Relaxed structures: Fm-3m NaCl(100) on Pnma SrSnO3(010)

2 cells of NaCl(100) on 1 of SrSnO3(010), with [010] along [001]; the film is strained by +3.0% and +3.0% in the plane and −1.0% along its normal. The learned potential PET-MAD placed the film on the substrate, for up to three pairs of terminations. DFT then relaxed up to 6 Å on each side of the interface, with the rest of the substrate held and the rest of the film rigid, and the same atoms of each slab alone.

The interface (14 Cl, 14 Na, 30 O, 10 Sn and 10 Sr atoms), relaxed in r2SCAN+rVV10:
78
Lattice="5.7181 0 0 0 5.7189 0 0 0 50.4" pbc="T T F"
O 0.296 0.087 6.624
O 2.564 2.946 6.625
Sr 0.093 2.667 6.8
Sr 2.773 5.524 6.8
O 4.036 1.17 8.425
O 4.541 4.031 8.421
Sn 2.87 2.846 8.639
Sn 5.71 5.705 8.637
O 1.186 1.665 8.917
O 1.673 4.523 8.916
Sr 2.837 0.162 10.695
O 3.232 2.777 10.667
Sr 0.024 3.024 10.695
O 5.347 5.635 10.667
O 1.242 1.615 12.407
O 1.617 4.475 12.407
Sn 0 0 12.689
Sn 2.859 2.859 12.689
O 4.101 1.244 12.971
O 4.476 4.103 12.971
O 0.38 0.071 14.709
Sr 5.689 2.712 14.709
O 2.479 2.93 14.709
Sr 2.888 5.571 14.709
O 4.101 1.244 16.447
O 4.476 4.103 16.447
Sn 0 0 16.729
Sn 2.859 2.859 16.729
O 1.242 1.615 17.012
O 1.617 4.475 17.012
Sr 2.83 0.148 18.75
O 3.24 2.789 18.75
Sr 0.029 3.007 18.75
O 5.338 5.648 18.75
O 1.241 1.616 20.483
O 1.618 4.476 20.485
Sn 5.716 0.001 20.762
Sn 2.86 2.86 20.762
O 4.099 1.243 21.053
O 4.478 4.102 21.054
O 0.369 0.07 22.777
Sr 5.683 2.712 22.813
O 2.489 2.925 22.777
Sr 2.893 5.571 22.812
O 4.104 1.246 24.572
O 4.469 4.108 24.567
Sn 2.833 2.849 24.779
Sn 0.024 5.709 24.78
O 1.192 1.66 25.047
O 1.666 4.519 25.042
Na 2.726 0.045 26.75
Na 0.139 2.898 26.766
Cl 3.075 2.833 27.329
Cl 5.502 5.689 27.329
Cl 0.033 2.853 29.935
Cl 2.825 5.713 29.936
Na 2.876 2.856 30.047
Na 5.704 5.715 30.047
Cl 2.857 2.854 32.745
Na 5.716 2.854 32.745
Na 2.857 5.714 32.745
Cl 5.716 5.714 32.745
Na 2.857 2.854 35.492
Cl 5.716 2.854 35.492
Cl 2.857 5.714 35.492
Na 5.716 5.714 35.492
Cl 2.857 2.854 38.24
Na 5.716 2.854 38.24
Na 2.857 5.714 38.24
Cl 5.716 5.714 38.24
Na 0.012 0.002 41.009
Na 2.872 2.862 41.009
Cl 5.718 2.854 40.978
Cl 2.858 5.713 40.978
Na 0.004 2.856 43.687
Na 2.863 5.716 43.687
Cl 2.862 2.854 43.788
Cl 0.003 5.713 43.788

The strained slab of Fm-3m NaCl(100) alone (14 Cl and 14 Na atoms), relaxed in r2SCAN+rVV10:
28
Lattice="5.7181 0 0 0 5.7189 0 0 0 30.24" pbc="T T F"
Cl 2.86 2.856 6.829
Cl 0 5.714 6.826
Na 0.003 2.863 6.931
Na 2.861 5.716 6.927
Cl 0.002 2.848 9.632
Na 2.863 2.848 9.596
Na 0 5.703 9.595
Cl 2.86 5.707 9.631
Cl 2.855 2.855 12.371
Na 5.714 2.855 12.371
Na 2.855 5.715 12.371
Cl 5.714 5.715 12.371
Na 2.855 2.855 15.118
Cl 5.714 2.855 15.118
Cl 2.855 5.715 15.118
Na 5.714 5.715 15.118
Cl 2.855 2.855 17.866
Na 5.714 2.855 17.866
Na 2.855 5.715 17.866
Cl 5.714 5.715 17.866
Na 0.01 0.003 20.635
Na 2.869 2.863 20.635
Cl 5.715 2.855 20.604
Cl 2.857 5.714 20.604
Na 0.002 2.857 23.313
Na 2.861 5.717 23.313
Cl 2.86 2.855 23.414
Cl 0.001 5.714 23.414

The interface (14 Cl, 14 Na, 30 O, 10 Sn and 10 Sr atoms), relaxed in r2SCAN+rVV10:
78
Lattice="5.7181 0 0 0 5.7189 0 0 0 51.2" pbc="T T F"
O 1.213 1.623 6.854
O 1.645 4.479 6.868
Sn 2.814 2.834 7.107
Sn 0.049 5.696 7.11
O 4.166 1.301 7.309
O 4.414 4.16 7.309
Sr 5.685 2.729 9.031
Sr 2.895 5.586 9.031
O 0.363 0.06 9.105
O 2.499 2.912 9.103
O 4.093 1.233 10.826
O 4.484 4.094 10.822
Sn 5.715 0 11.117
Sn 2.863 2.859 11.117
O 1.242 1.615 11.393
O 1.617 4.475 11.393
Sr 2.83 0.148 13.131
O 3.24 2.789 13.131
Sr 0.029 3.007 13.131
O 5.338 5.648 13.131
O 1.242 1.615 14.869
O 1.617 4.475 14.869
Sn 0 0 15.151
Sn 2.859 2.859 15.151
O 4.101 1.244 15.433
O 4.476 4.103 15.433
O 0.38 0.071 17.171
Sr 5.689 2.712 17.171
O 2.479 2.93 17.171
Sr 2.888 5.571 17.171
O 4.101 1.244 18.909
O 4.476 4.103 18.909
Sn 0 0 19.192
Sn 2.859 2.859 19.192
O 1.242 1.615 19.474
O 1.617 4.475 19.474
Sr 2.836 0.154 21.189
O 3.223 2.787 21.209
Sr 0.022 3.015 21.189
O 5.353 5.646 21.21
O 1.232 1.625 22.961
O 1.626 4.484 22.962
Sn 2.869 2.856 23.245
Sn 5.707 5.716 23.244
O 4.081 1.224 23.435
O 4.495 4.083 23.433
Sr 0.08 2.725 25.038
Sr 2.776 5.584 25.039
O 0.267 0.069 25.27
O 2.589 2.931 25.272
Na 2.802 2.843 27.632
Na 0.045 5.704 27.63
Cl 5.652 2.855 27.892
Cl 2.904 5.716 27.893
Cl 2.83 2.85 30.515
Cl 5.715 5.709 30.514
Na 5.691 2.849 30.601
Na 2.855 5.708 30.601
Na 2.838 2.848 33.303
Cl 5.697 2.848 33.303
Cl 2.838 5.707 33.303
Na 5.697 5.707 33.303
Cl 2.838 2.848 36.05
Na 5.697 2.848 36.05
Na 2.838 5.707 36.05
Cl 5.697 5.707 36.05
Na 2.838 2.848 38.798
Cl 5.697 2.848 38.798
Cl 2.838 5.707 38.798
Na 5.697 5.707 38.798
Cl 2.839 2.847 41.536
Cl 5.698 5.707 41.536
Na 5.711 2.855 41.567
Na 2.852 5.715 41.567
Na 2.844 2.85 44.245
Na 5.703 5.709 44.245
Cl 5.702 2.847 44.346
Cl 2.842 5.707 44.346
